Relaxed point defects in CdS2 (Pa-3)

Each is one defect in a periodic cell, named by the atoms that it adds and removes. Nearby atoms may have rearranged, and its site needn't be the most stable one. Unless it was free, the lattice is the bulk crystal's, which may come from another functional.

One S vacancy (Cd16S31, charge -2), relaxed in r2SCAN+rVV10:
47
Lattice="6.3138 -6.3138 -6.3138 6.3138 6.3138 -6.3138 6.3138 -6.3138 6.3138" pbc="T T T"
S 13.144 -0.676 -10.072
Cd 9.477 -0.022 -9.442
S 10.005 -2.598 -8.806
S 15.147 -5.679 -6.88
S 13.159 -2.582 -6.906
S 8.857 0.556 -6.924
S 6.949 3.773 -6.848
Cd 12.571 -0.012 -6.395
Cd 9.488 3.132 -6.378
Cd 6.308 -6.246 -6.306
S 16.365 -6.826 -5.667
S 11.972 -3.77 -5.682
S 10.035 -0.661 -5.728
Cd 9.265 -3.333 -5.626
S 13.185 -6.909 -3.769
S 6.941 -0.663 -3.767
S 8.861 2.534 -3.756
S 15.088 -3.737 -3.734
Cd 7.454 -3.522 -3.375
Cd 9.333 -6.004 -3.304
Cd 12.611 -9.435 -3.185
Cd 12.529 -3.076 -3.073
Cd 9.514 -0.055 -3.098
Cd 6.224 3.104 -3.146
S 10.007 -8.792 -2.613
S 11.956 -5.726 -2.586
S 5.735 -5.641 -2.623
S 3.785 -2.604 -2.602
S 5.705 0.528 -2.595
S 10.095 -2.475 -2.491
S 6.896 -2.594 -0.719
S 13.23 -8.912 -0.611
S 8.845 -5.686 -0.637
S 2.564 0.61 -0.638
Cd 9.506 -3.049 -0.055
Cd 9.46 -9.454 -0.026
Cd 12.613 -6.371 -0.007
Cd 6.272 -0.038 -0.033
S 10.033 -6.909 0.549
S 5.718 -3.748 0.539
S 11.983 -10.023 0.622
S 12.033 -3.777 0.585
S 3.718 -0.604 0.574
S 6.891 -6.863 2.525
S 8.878 -3.752 2.507
Cd 9.456 -6.404 3.155
S 5.75 -5.637 3.742

One S vacancy (Cd16S31, charge -4), loosely relaxed in r2SCAN+rVV10:
47
Lattice="6.3138 -6.3138 -6.3138 6.3138 6.3138 -6.3138 6.3138 -6.3138 6.3138" pbc="T T T"
S 13.158 -0.729 -10.075
Cd 12.358 -3.186 -9.359
S 12.031 0.583 -8.94
S 9.856 -2.488 -8.819
S 8.796 -5.716 -6.876
S 13.217 -2.557 -6.873
S 8.96 0.58 -6.925
S 6.993 3.68 -6.86
Cd 12.444 -6.118 -6.457
Cd 9.498 3.085 -6.269
Cd 6.426 -0.258 -6.25
S 10.246 -0.648 -5.865
S 16.371 -6.842 -5.703
S 5.799 2.427 -5.722
S 11.929 -3.631 -5.628
Cd 8.983 -3.337 -4.705
S 7.479 -1.281 -4.127
S 13.161 -6.866 -3.872
S 15.166 -3.754 -3.811
S 8.829 2.514 -3.718
Cd 9.373 -5.748 -3.44
Cd 12.571 -9.403 -3.214
Cd 15.712 -6.322 -3.177
Cd 6.194 -3.202 -3.184
Cd 9.576 -0.041 -3.196
Cd 12.62 -3.146 -3.101
Cd 3.231 0.201 -3.064
S 10.012 -8.777 -2.655
S 3.721 -2.554 -2.598
S 12.045 -5.782 -2.502
S 5.622 0.719 -2.546
S 10.286 -2.416 -2.44
S 13.32 -9.108 -0.739
S 8.94 -5.717 -0.681
S 6.9 -2.509 -0.658
S 8.84 0.6 -0.627
Cd 9.473 -9.444 -0.133
Cd 9.576 -3.122 -0.12
Cd 6.413 -6.291 -0.038
Cd 12.627 -0.078 -0.031
S 11.956 -10.139 0.441
S 5.752 -3.745 0.543
S 3.695 -0.68 0.514
S 10.084 -6.908 0.593
S 8.843 -3.635 2.409
S 7.036 -6.861 2.546
S 5.805 -5.665 3.699

One S vacancy (Cd16S31, charge -1, atomic moments summing to 0.5 μB), relaxed in r2SCAN+rVV10:
47
Lattice="6.3138 -6.3138 -6.3138 6.3138 6.3138 -6.3138 6.3138 -6.3138 6.3138" pbc="T T T"
Cd 12.691 -3.15 -9.47
S 10.093 -2.517 -8.969
S 15.199 -5.704 -6.92
S 6.933 -2.556 -6.901
S 13.244 -2.545 -6.903
S 8.862 0.626 -6.936
S 8.864 -5.643 -6.827
Cd 9.532 -3.096 -6.435
Cd 12.633 -6.31 -6.308
Cd 18.908 -6.295 -6.319
Cd 12.602 0.007 -6.312
S 10.056 -6.874 -5.659
S 12.03 -3.744 -5.719
S 10.045 -0.589 -5.739
S 5.79 -3.739 -5.632
S 6.951 -6.887 -3.752
S 6.872 -0.563 -3.752
S 13.229 -6.927 -3.74
S 15.105 -3.7 -3.698
S 13.204 -0.628 -3.729
S 8.905 2.467 -3.745
Cd 15.802 -6.225 -3.182
Cd 6.817 -3.195 -3.174
Cd 9.482 -6.44 -3.067
Cd 12.298 -3.076 -3.109
Cd 9.479 -0.264 -3.09
Cd 3.135 -0.025 -3.087
S 9.68 -2.862 -2.856
S 12.001 -5.717 -2.572
S 5.768 -5.64 -2.585
S 3.815 -2.565 -2.57
S 11.995 0.595 -2.566
S 10.083 -8.966 -2.525
S 5.681 0.65 -2.541
S 8.86 -5.739 -0.578
S 6.872 -2.554 -0.558
S 13.205 -2.539 -0.62
Cd 9.516 -3.123 -0.257
Cd 12.612 -6.287 0.001
Cd 3.14 -3.114 -0.029
Cd 9.502 -9.496 0.099
S 10.068 -6.936 0.623
S 5.669 -3.757 0.625
S 12.001 -3.719 0.593
S 10.047 -0.616 0.595
S 8.9 -3.777 2.487
Cd 6.377 -3.186 3.158

One S vacancy (Cd16S31, charge -3, atomic moments summing to 0.5 μB), relaxed in r2SCAN+rVV10:
47
Lattice="6.3138 -6.3138 -6.3138 6.3138 6.3138 -6.3138 6.3138 -6.3138 6.3138" pbc="T T T"
S 13.085 -0.683 -10.129
S 11.851 0.617 -9.085
S 9.978 -2.621 -8.787
S 15.201 -5.602 -6.87
S 13.261 -2.551 -6.91
S 8.765 0.561 -6.889
S 6.921 3.748 -6.873
Cd 12.598 -6.205 -6.285
Cd 9.473 3.126 -6.322
Cd 6.175 -0.16 -6.161
Cd 9.345 -3.151 -5.922
S 10.12 -0.543 -5.778
S 10.018 -6.874 -5.653
S 11.998 -3.691 -5.705
S 5.856 -3.824 -5.562
S 8.842 2.518 -3.761
S 13.174 -6.917 -3.738
S 6.992 -0.68 -3.652
S 15.063 -3.768 -3.637
Cd 7.443 -3.507 -3.197
Cd 3.239 -0.181 -3.221
Cd 9.475 -6.487 -3.107
Cd 15.695 -6.384 -3.142
Cd 12.514 -3.063 -3.099
Cd 9.521 -0.038 -3.127
Cd 6.215 3.136 -3.139
S 10.058 -2.489 -2.699
S 5.74 0.584 -2.553
S 10.052 -8.966 -2.523
S 12.002 -5.733 -2.506
S 3.8 -2.7 -2.491
S 8.425 -5.133 -1.338
S 13.206 -8.956 -0.602
S 6.779 -2.377 -0.619
S 2.565 0.606 -0.62
Cd 6.405 -6.236 -0.195
Cd 9.495 -3.099 -0.183
Cd 12.618 -0.006 -0.038
Cd 9.612 -9.408 0.237
S 11.986 -3.774 0.573
S 5.716 -3.683 0.586
S 10.021 -0.591 0.583
S 10.071 -6.982 0.66
S 6.912 -6.85 2.481
S 8.896 -3.815 2.519
Cd 6.366 -3.179 3.127
S 5.749 -5.673 3.727

One interstitial Cd atom (Cd17S32, charge +2), relaxed in r2SCAN+rVV10:
49
Lattice="6.3138 -6.3138 -6.3138 6.3138 6.3138 -6.3138 6.3138 -6.3138 6.3138" pbc="T T T"
S 13.249 -0.64 -9.892
Cd 9.49 0.054 -9.312
S 10.113 -2.518 -8.889
S 15.159 -5.676 -6.921
S 6.969 -2.474 -6.914
S 13.195 -2.518 -6.941
S 7.003 3.584 -6.905
S 8.894 0.678 -6.839
Cd 12.655 -6.287 -6.288
Cd 15.663 -3.129 -6.316
Cd 9.567 -3.015 -6.31
Cd 6.34 0.026 -6.291
S 10.149 -6.904 -5.668
S 12.039 -3.735 -5.738
S 10.106 -0.529 -5.681
S 5.704 2.527 -5.677
S 16.22 -6.903 -5.628
Cd 7.166 -5.442 -5.482
S 8.883 2.621 -3.754
S 13.302 -6.835 -3.738
S 8.893 -3.735 -3.735
S 15.241 -3.748 -3.745
S 6.906 -0.586 -3.737
Cd 12.659 -3.195 -3.244
Cd 9.404 0.048 -3.199
Cd 12.671 -9.306 -3.149
Cd 9.595 -6.316 -3.069
Cd 6.316 3.034 -3.123
Cd 6.32 -3.06 -3.024
S 10.107 -8.883 -2.516
S 5.726 -5.66 -2.493
S 12.085 -5.677 -2.534
S 3.746 -2.51 -2.527
S 10.096 -2.526 -2.537
S 5.688 0.567 -2.53
Cd 11.875 -0.773 -0.732
S 8.882 -5.736 -0.592
S 2.769 0.635 -0.645
S 6.949 -2.527 -0.534
Cd 6.337 -6.286 0.026
Cd 9.427 -3.247 0.03
Cd 3.32 -3.135 0.043
S 11.986 -9.846 0.629
S 10.097 -6.944 0.562
S 5.789 -3.742 0.668
S 6.949 -6.916 2.542
S 8.876 -3.743 2.615
Cd 9.504 -6.312 3.03
S 5.737 -5.624 3.626

One interstitial Cd atom (Cd17S32, charge -2), loosely relaxed in r2SCAN+rVV10:
49
Lattice="6.3138 -6.3138 -6.3138 6.3138 6.3138 -6.3138 6.3138 -6.3138 6.3138" pbc="T T T"
S 13.284 -0.836 -9.643
Cd 9.472 0.104 -9.272
S 10.074 -2.524 -8.846
S 12.038 0.564 -8.771
S 13.136 -2.573 -6.91
S 7.176 3.415 -6.872
S 15.12 -5.672 -6.837
S 8.941 0.634 -6.793
Cd 15.617 -3.112 -6.379
Cd 12.643 -6.277 -6.283
Cd 9.513 -3.171 -6.272
Cd 6.35 0.021 -6.281
S 10.121 -0.674 -5.698
S 5.779 2.479 -5.674
S 12.045 -3.746 -5.586
Cd 7.086 -5.534 -5.534
S 16.012 -6.901 -5.433
S 8.585 -4.031 -4.061
S 13.248 -6.781 -3.691
S 15.19 -3.705 -3.742
S 7.057 -0.59 -3.748
S 8.899 2.561 -3.707
Cd 12.724 -9.264 -3.158
Cd 6.37 -3.136 -3.172
Cd 9.475 -6.229 -3.131
Cd 12.624 -3.126 -3.097
Cd 9.549 -0.01 -3.149
Cd 6.257 2.993 -3.126
S 10.101 -8.822 -2.568
S 5.746 0.513 -2.58
S 11.952 -5.675 -2.51
S 3.802 -2.565 -2.532
S 10.426 -2.205 -2.2
S 2.951 0.634 -0.849
S 6.921 -2.508 -0.676
Cd 11.906 -0.71 -0.68
S 13.207 -8.749 -0.603
S 8.869 -5.59 -0.577
Cd 6.337 -6.283 0.022
Cd 9.458 -3.099 -0.019
Cd 3.353 -3.147 0.097
S 10.056 -6.904 0.508
S 11.802 -9.653 0.612
S 5.831 -3.69 0.633
S 3.853 -0.585 0.559
S 6.965 -6.836 2.49
S 8.917 -3.738 2.566
Cd 9.537 -6.372 2.985
S 5.754 -5.446 3.423

One interstitial Cd atom (Cd17S32, charge -1, atomic moments summing to 0.6 μB), relaxed in r2SCAN+rVV10:
49
Lattice="6.3138 -6.3138 -6.3138 6.3138 6.3138 -6.3138 6.3138 -6.3138 6.3138" pbc="T T T"
S 13.21 -0.79 -9.781
Cd 9.466 0.091 -9.278
S 10.074 -2.536 -8.837
S 12.028 0.577 -8.772
S 13.162 -2.554 -6.91
S 15.128 -5.664 -6.845
S 8.92 0.641 -6.803
S 7.151 3.518 -6.824
Cd 15.636 -3.108 -6.359
Cd 12.65 -6.281 -6.287
Cd 9.51 -3.156 -6.267
Cd 6.342 0.025 -6.285
S 10.106 -0.635 -5.688
S 5.777 2.494 -5.664
S 12.044 -3.736 -5.629
S 16.139 -6.838 -5.472
Cd 7.114 -5.509 -5.515
S 8.594 -4.025 -4.038
S 13.259 -6.794 -3.711
S 15.186 -3.704 -3.734
S 7.006 -0.59 -3.737
S 8.901 2.557 -3.708
Cd 12.713 -9.272 -3.161
Cd 6.366 -3.129 -3.157
Cd 9.526 -0.012 -3.15
Cd 9.479 -6.244 -3.125
Cd 12.625 -3.132 -3.11
Cd 6.276 3.011 -3.115
S 10.091 -8.822 -2.562
S 5.734 0.537 -2.558
S 11.99 -5.67 -2.526
S 3.803 -2.558 -2.537
S 10.399 -2.233 -2.229
S 2.84 0.573 -0.801
Cd 11.875 -0.75 -0.74
S 13.212 -8.758 -0.607
S 8.885 -5.627 -0.584
S 6.942 -2.521 -0.638
Cd 6.341 -6.287 0.024
Cd 9.471 -3.109 -0.013
Cd 3.351 -3.155 0.087
S 10.071 -6.904 0.531
S 11.839 -9.778 0.556
S 5.828 -3.709 0.638
S 3.857 -0.596 0.572
S 6.97 -6.839 2.503
S 8.914 -3.729 2.559
Cd 9.533 -6.351 3.006
S 5.795 -5.474 3.523

One interstitial S atom (Cd16S33, charge -2), relaxed in r2SCAN+rVV10:
49
Lattice="6.3138 -6.3138 -6.3138 6.3138 6.3138 -6.3138 6.3138 -6.3138 6.3138" pbc="T T T"
S 13.114 -0.695 -10.073
Cd 9.561 0.066 -9.268
S 10.067 -2.565 -8.905
S 13.142 -2.634 -6.876
S 15.015 -5.764 -6.834
S 8.885 0.767 -6.778
S 6.981 3.882 -6.765
Cd 18.657 -6.205 -6.415
Cd 9.364 -2.953 -6.404
Cd 12.656 -0.105 -6.426
Cd 12.409 -6.293 -6.321
S 8.377 -5.283 -6.295
Cd 6.316 0.117 -6.3
Cd 15.644 -3.247 -6.149
S 11.879 -3.736 -5.657
S 10.057 -0.532 -5.678
S 16.292 -6.875 -5.646
S 10.706 -7.477 -4.963
S 13.038 -0.591 -3.854
S 6.973 -0.57 -3.789
S 9.003 -3.675 -3.725
S 15.216 -3.741 -3.666
S 8.814 2.529 -3.668
S 13.447 -6.684 -3.578
Cd 12.272 -9.056 -3.35
Cd 9.329 -6.287 -3.31
Cd 6.449 -3.15 -3.206
Cd 9.458 0.047 -3.069
Cd 6.302 3.045 -3.127
Cd 12.701 -3.066 -2.996
S 5.743 -5.699 -2.565
S 3.933 -2.604 -2.591
S 5.684 0.535 -2.607
S 12.108 -5.553 -2.487
S 10.111 -2.46 -2.462
S 9.851 -8.981 -2.279
S 2.816 -0.404 -1.221
S 13.043 -8.702 -0.708
S 8.895 -5.69 -0.728
S 6.952 -2.59 -0.64
Cd 9.46 -3.136 0.009
Cd 3.315 -3.029 0.038
S 10.044 -6.887 0.511
S 5.924 -3.932 0.548
S 11.934 -9.856 0.608
S 11.977 -3.69 0.623
S 8.672 -3.535 2.536
Cd 9.269 -6.022 2.761
S 5.661 -5.576 3.648

One interstitial S atom (Cd16S33, charge -4), loosely relaxed in r2SCAN+rVV10:
49
Lattice="6.3138 -6.3138 -6.3138 6.3138 6.3138 -6.3138 6.3138 -6.3138 6.3138" pbc="T T T"
Cd 9.452 -0.101 -9.397
S 13.497 -0.934 -8.958
S 9.887 -2.763 -8.523
S 12.035 0.452 -8.54
S 15.14 -5.612 -7.011
S 7.059 3.814 -6.951
S 12.844 -2.517 -6.876
S 8.919 0.544 -6.908
Cd 15.33 -3.114 -6.755
Cd 18.474 -6.117 -6.402
Cd 6.357 -0.086 -6.355
Cd 9.226 -3.548 -6.132
Cd 12.583 0.042 -6.063
S 9.987 -0.68 -5.634
S 11.887 -3.807 -5.475
S 17.013 -7.463 -4.968
S 7.589 -5.151 -4.938
S 8.823 2.658 -3.972
S 13.23 -6.85 -3.842
S 15.27 -3.869 -3.842
S 6.916 -0.627 -3.798
Cd 5.921 3.401 -3.577
Cd 9.486 -6.121 -3.494
S 9.126 -3.383 -3.393
Cd 6.435 -3.487 -3.294
Cd 12.63 -9.349 -3.19
Cd 12.742 -3.155 -3.109
Cd 9.354 0.186 -3.123
S 10.037 -8.753 -2.815
S 5.777 0.782 -2.782
S 3.939 -2.754 -2.673
S 11.985 -5.746 -2.609
S 10.365 -2.187 -2.277
S 2.753 0.202 -1.043
S 13.032 -8.851 -0.66
S 6.94 -2.554 -0.643
S 8.866 -5.41 -0.52
Cd 6.434 0.193 -0.209
Cd 3.256 -3.19 -0.135
Cd 9.478 -2.959 0.119
S 12.211 -3.908 0.346
S 4.007 -0.692 0.317
S 11.49 -9.724 0.403
S 9.979 -6.89 0.393
S 5.771 -3.685 0.629
S 6.971 -6.858 2.632
S 8.806 -3.829 2.694
Cd 9.74 -6.464 2.884
S 5.733 -5.614 3.727

One interstitial S atom (Cd16S33, charge -1, atomic moments summing to 0.7 μB), relaxed in r2SCAN+rVV10:
49
Lattice="6.3138 -6.3138 -6.3138 6.3138 6.3138 -6.3138 6.3138 -6.3138 6.3138" pbc="T T T"
S 13.192 -0.581 -10.066
Cd 12.636 -3.143 -9.479
Cd 9.467 0.035 -9.382
S 10.099 -2.508 -8.87
S 8.131 -4.94 -6.983
S 15.067 -5.729 -6.87
S 13.193 -2.552 -6.891
S 8.861 0.66 -6.855
S 6.957 3.891 -6.771
Cd 15.65 -3.201 -6.253
Cd 9.599 -3.036 -6.255
Cd 12.627 -0.014 -6.318
Cd 12.553 -6.356 -6.208
Cd 18.672 -6.188 -6.221
S 16.274 -6.892 -5.664
S 10.056 -0.55 -5.684
S 12.045 -3.744 -5.644
S 10.301 -7.145 -5.428
S 6.905 -0.574 -3.753
S 13.137 -0.555 -3.793
S 15.178 -3.777 -3.68
S 8.908 -3.727 -3.745
S 8.844 2.557 -3.701
S 13.27 -6.893 -3.617
Cd 9.47 -6.322 -3.195
Cd 6.379 -3.17 -3.108
Cd 9.388 -0.002 -3.124
Cd 12.563 -9.441 -3.026
Cd 12.7 -3.052 -3.003
S 11.878 0.604 -2.634
S 5.712 -5.71 -2.52
S 12.039 -5.623 -2.54
S 3.855 -2.668 -2.528
S 10.086 -2.527 -2.529
S 5.767 0.636 -2.521
S 10.008 -8.911 -2.449
S 2.6 -0.376 -1.249
S 8.841 -5.667 -0.676
S 6.934 -2.573 -0.564
S 13.044 -8.685 -0.507
Cd 12.607 -6.163 0.011
Cd 9.472 -3.139 -0.024
Cd 3.303 -3.182 0.087
S 10.036 -6.906 0.468
S 11.979 -3.693 0.629
S 11.84 -9.84 0.712
S 5.86 -3.82 0.686
S 8.834 -3.602 2.542
Cd 9.638 -6.066 2.785

Cd in place of one S atom (Cd17S31, charge -2), relaxed in r2SCAN+rVV10:
48
Lattice="6.3138 -6.3138 -6.3138 6.3138 6.3138 -6.3138 6.3138 -6.3138 6.3138" pbc="T T T"
S 13.105 -0.718 -10.079
S 9.952 -2.457 -8.975
S 11.993 0.566 -8.899
S 15.133 -5.697 -6.89
S 13.203 -2.564 -6.872
S 8.901 0.542 -6.887
S 6.997 3.669 -6.808
Cd 9.495 -3.298 -6.578
Cd 9.486 3.063 -6.242
Cd 6.397 -0.171 -6.086
S 10.201 -0.668 -5.825
S 5.782 2.433 -5.679
S 16.316 -6.835 -5.635
S 11.973 -3.686 -5.632
S 7.47 -1.316 -4.018
S 13.143 -6.868 -3.837
S 15.095 -3.723 -3.801
Cd 8.82 -3.537 -3.844
S 8.837 2.505 -3.707
Cd 9.381 -6.152 -3.334
Cd 5.999 -3.173 -3.16
Cd 3.201 0.123 -3.157
Cd 15.654 -6.228 -3.144
Cd 9.535 -0.028 -3.124
Cd 6.207 3.056 -3.07
Cd 12.6 -3.196 -3.035
S 9.998 -8.801 -2.612
S 12.009 -5.785 -2.48
S 3.609 -2.541 -2.544
S 5.538 0.727 -2.509
S 10.36 -2.331 -2.265
S 13.188 -8.996 -0.726
S 6.884 -2.572 -0.652
S 8.922 -5.728 -0.64
S 2.423 0.479 -0.608
Cd 6.191 0.069 -0.177
Cd 9.466 -9.465 -0.08
Cd 6.396 -6.305 -0.01
Cd 9.54 -3.152 -0.031
Cd 12.517 -0.115 -0.027
S 11.974 -10.147 0.484
S 3.704 -0.665 0.522
S 10.071 -6.939 0.598
S 5.72 -3.77 0.569
S 8.8 -3.679 2.451
S 6.97 -6.882 2.562
Cd 6.235 -3.078 3.078
S 5.79 -5.64 3.723

Cd in place of one S atom (Cd17S31, charge -4), relaxed in r2SCAN+rVV10:
48
Lattice="6.3138 -6.3138 -6.3138 6.3138 6.3138 -6.3138 6.3138 -6.3138 6.3138" pbc="T T T"
S 13.092 -0.6 -10.224
Cd 12.666 -3.15 -9.23
S 10.024 -2.454 -9.063
S 11.852 0.565 -9.049
S 13.375 -2.409 -6.923
S 15.059 -5.593 -6.767
S 8.842 0.498 -6.847
S 7.039 3.635 -6.802
Cd 9.533 -3.106 -6.662
Cd 12.334 -6.025 -6.3
Cd 9.509 2.985 -6.233
Cd 6.341 -0.297 -6.013
S 10.282 -0.607 -5.856
S 16.246 -6.805 -5.594
S 5.854 2.431 -5.613
S 11.118 -4.052 -5.009
S 7.589 -1.518 -4.016
S 13.126 -6.853 -3.786
S 15.075 -3.709 -3.761
S 8.879 2.438 -3.713
Cd 9.11 -3.502 -3.574
Cd 12.639 -2.975 -3.208
Cd 3.419 0.017 -3.184
Cd 9.554 -6.629 -3.095
Cd 15.586 -6.224 -3.112
Cd 6.03 -3.185 -3.029
Cd 9.392 0 -2.962
S 10.183 -9.044 -2.599
S 3.605 -2.594 -2.462
S 5.705 0.753 -2.422
S 12.044 -5.862 -2.324
S 10.547 -2.077 -2.092
S 8.538 -4.969 -1.565
S 13.253 -9.061 -0.736
S 6.755 -2.332 -0.565
S 2.413 0.457 -0.595
Cd 6.599 -6.296 -0.269
Cd 12.449 -0.166 -0.172
Cd 9.479 -9.207 0.027
Cd 9.653 -3.222 -0.016
S 12.038 -10.213 0.481
S 5.765 -3.792 0.515
S 3.572 -0.75 0.622
S 10.203 -6.886 0.696
S 7.039 -6.771 2.439
S 8.916 -3.772 2.428
Cd 6.419 -3.113 2.992
S 5.838 -5.594 3.635

Cd in place of one S atom (Cd17S31, charge -3, atomic moments summing to 0.6 μB), relaxed in r2SCAN+rVV10:
48
Lattice="6.3138 -6.3138 -6.3138 6.3138 6.3138 -6.3138 6.3138 -6.3138 6.3138" pbc="T T T"
S 13.072 -0.704 -10.101
Cd 12.512 -3.234 -9.39
S 11.923 0.576 -8.953
S 9.934 -2.465 -8.947
S 15.15 -5.649 -6.877
S 13.244 -2.546 -6.872
S 8.872 0.51 -6.869
S 6.996 3.653 -6.783
Cd 9.503 -3.418 -6.574
Cd 9.48 3.017 -6.219
Cd 6.369 -0.211 -6.017
S 10.225 -0.665 -5.831
S 5.752 2.429 -5.676
S 16.289 -6.852 -5.643
S 11.995 -3.647 -5.631
Cd 8.881 -3.487 -3.875
S 7.483 -1.295 -3.949
S 13.134 -6.858 -3.834
S 15.093 -3.74 -3.768
S 8.834 2.508 -3.687
Cd 9.351 -6.147 -3.35
Cd 12.567 -9.383 -3.223
Cd 6.002 -3.168 -3.187
Cd 3.273 0.058 -3.24
Cd 15.637 -6.248 -3.138
Cd 9.563 -0.01 -3.119
Cd 12.616 -3.191 -3.023
S 10.006 -8.793 -2.611
S 11.997 -5.783 -2.475
S 3.616 -2.598 -2.486
S 5.537 0.772 -2.44
S 10.394 -2.303 -2.257
S 8.734 -5.532 -0.903
S 13.22 -9.016 -0.708
S 2.414 0.389 -0.676
S 6.81 -2.492 -0.649
Cd 6.432 -6.266 -0.057
Cd 9.463 -3.186 -0.07
Cd 12.493 -0.153 -0.061
Cd 6.19 0.112 -0.121
Cd 9.518 -9.398 -0.031
S 12.029 -10.202 0.486
S 3.682 -0.688 0.53
S 5.714 -3.739 0.583
S 10.215 -7.057 0.712
S 6.977 -6.871 2.525
S 8.811 -3.698 2.46
S 5.812 -5.635 3.704

Cd in place of one S atom (Cd17S31, charge -5, atomic moments summing to 0.6 μB), relaxed in r2SCAN+rVV10:
48
Lattice="6.3138 -6.3138 -6.3138 6.3138 6.3138 -6.3138 6.3138 -6.3138 6.3138" pbc="T T T"
S 13.077 -0.659 -10.208
Cd 12.649 -3.155 -9.204
S 11.864 0.545 -9.056
S 9.999 -2.466 -8.979
S 13.398 -2.445 -6.906
S 8.879 0.514 -6.869
S 15.09 -5.6 -6.776
S 7.021 3.655 -6.833
Cd 9.474 -3.108 -6.544
Cd 12.374 -5.991 -6.302
Cd 9.504 2.995 -6.252
Cd 6.327 -0.252 -5.986
S 10.319 -0.587 -5.868
S 16.265 -6.843 -5.619
S 5.84 2.452 -5.636
S 11.22 -4.077 -5.025
S 7.585 -1.387 -4.057
S 13.142 -6.862 -3.755
S 15.117 -3.708 -3.765
Cd 8.978 -3.637 -3.682
S 8.879 2.466 -3.715
Cd 9.536 -6.495 -3.179
Cd 12.64 -3.009 -3.185
Cd 3.412 -0.003 -3.151
Cd 15.61 -6.233 -3.129
Cd 6.157 -3.214 -3.067
Cd 9.423 0.002 -2.976
S 10.163 -8.946 -2.641
S 3.696 -2.624 -2.479
S 5.692 0.767 -2.422
S 12.064 -5.86 -2.296
S 10.444 -2.186 -2.189
S 8.513 -5.023 -1.422
S 13.21 -9.05 -0.743
S 6.744 -2.298 -0.56
S 2.408 0.455 -0.63
Cd 6.616 -6.325 -0.242
Cd 12.462 -0.153 -0.142
Cd 9.503 -9.18 -0.001
Cd 9.631 -3.214 -0.014
S 11.997 -10.2 0.47
S 5.757 -3.761 0.522
S 3.575 -0.748 0.573
S 10.195 -6.88 0.738
S 7.014 -6.797 2.468
S 8.91 -3.768 2.466
Cd 6.394 -3.124 2.999
S 5.807 -5.618 3.659

S in place of one Cd atom (Cd15S33, charge -2), relaxed in r2SCAN+rVV10:
48
Lattice="6.3138 -6.3138 -6.3138 6.3138 6.3138 -6.3138 6.3138 -6.3138 6.3138" pbc="T T T"
S 13.233 -0.631 -10.137
S 10.11 -2.587 -8.935
S 12.067 0.509 -8.859
S 7.19 -2.356 -7.032
S 8.977 0.605 -6.97
S 13.245 -2.623 -6.912
S 6.903 3.88 -6.85
Cd 15.67 -3.492 -6.399
Cd 9.552 -3.345 -6.417
Cd 9.412 3.165 -6.387
Cd 12.622 -0.039 -6.317
Cd 6.375 0.099 -6.324
S 12.056 -3.762 -5.657
S 10.081 -0.652 -5.748
S 5.774 2.555 -5.729
S 5.921 -2.973 -5.516
S 13.207 -6.979 -3.751
S 8.975 -3.822 -3.792
S 8.926 2.516 -3.776
S 15.152 -3.8 -3.735
S 7.017 -0.555 -3.74
Cd 15.813 -6.347 -3.279
Cd 3.205 -0.09 -3.192
Cd 9.672 0.017 -3.177
Cd 6.378 3.185 -3.194
Cd 9.397 -6.399 -3.149
Cd 6.528 -3.28 -2.972
Cd 12.691 -3.151 -3.005
S 12.002 -5.757 -2.593
S 3.845 -2.65 -2.632
S 10.118 -2.61 -2.565
S 5.738 0.622 -2.613
S 10.075 -8.913 -2.536
S 8.637 0.278 -0.696
S 8.87 -5.755 -0.598
S 2.492 0.503 -0.635
S 6.883 -2.614 -0.513
Cd 9.5 -3.277 0.005
Cd 6.17 -0.024 0.017
S 11.535 -11.131 0.391
S 10.112 -7.028 0.492
S 9.921 -0.774 0.521
S 5.658 -3.825 0.629
S 3.734 -0.639 0.572
S 6.959 -6.958 2.481
S 8.885 -3.824 2.57
Cd 6.289 -3.3 3.214
S 5.86 -5.824 3.851

S in place of one Cd atom (Cd15S33, charge -4), loosely relaxed in r2SCAN+rVV10:
48
Lattice="6.3138 -6.3138 -6.3138 6.3138 6.3138 -6.3138 6.3138 -6.3138 6.3138" pbc="T T T"
Cd 9.7 -0.001 -9.359
Cd 13.018 -3.284 -9.168
S 10.222 -2.653 -8.861
S 14.616 -4.969 -7.571
S 6.998 -2.48 -6.964
S 8.805 -5.739 -6.852
S 8.917 0.631 -6.925
S 13.137 -2.288 -6.696
Cd 9.507 -3.22 -6.397
Cd 15.915 -3.318 -6.278
S 10.229 -6.795 -5.784
S 12.015 -3.639 -5.616
S 9.994 -0.571 -5.624
S 5.944 2.533 -5.602
S 17.082 -6.502 -5.323
S 9.106 2.714 -4.015
S 13.425 -6.81 -3.909
S 8.927 -3.763 -3.822
S 6.907 -0.636 -3.829
S 15.116 -3.764 -3.735
S 7.072 -7.003 -3.619
Cd 6.314 -3.242 -3.419
Cd 9.54 -6.31 -3.202
Cd 12.599 -3.148 -3.029
Cd 9.59 0.096 -2.998
S 5.55 0.544 -2.807
S 10.248 -8.807 -2.699
S 3.797 -2.585 -2.654
S 12.073 -5.733 -2.569
S 10.039 -2.551 -2.569
S 5.987 -5.707 -2.426
S 6.839 -2.591 -0.845
S 8.908 -5.807 -0.583
S 13.187 -2.428 -0.562
Cd 3.108 -2.955 -0.164
Cd 6.417 0.047 -0.184
Cd 12.63 -6.314 -0.049
Cd 9.766 -3.503 0.073
Cd 6.205 -6.143 0.154
S 12.125 -10.193 0.383
S 9.075 -1.186 0.415
S 5.68 -3.633 0.511
S 10.096 -7.031 0.594
S 6.861 -6.861 2.597
S 8.941 -3.859 2.669
Cd 6.448 -3.074 3.07
Cd 9.343 -6.396 3.266
S 5.79 -5.635 3.882
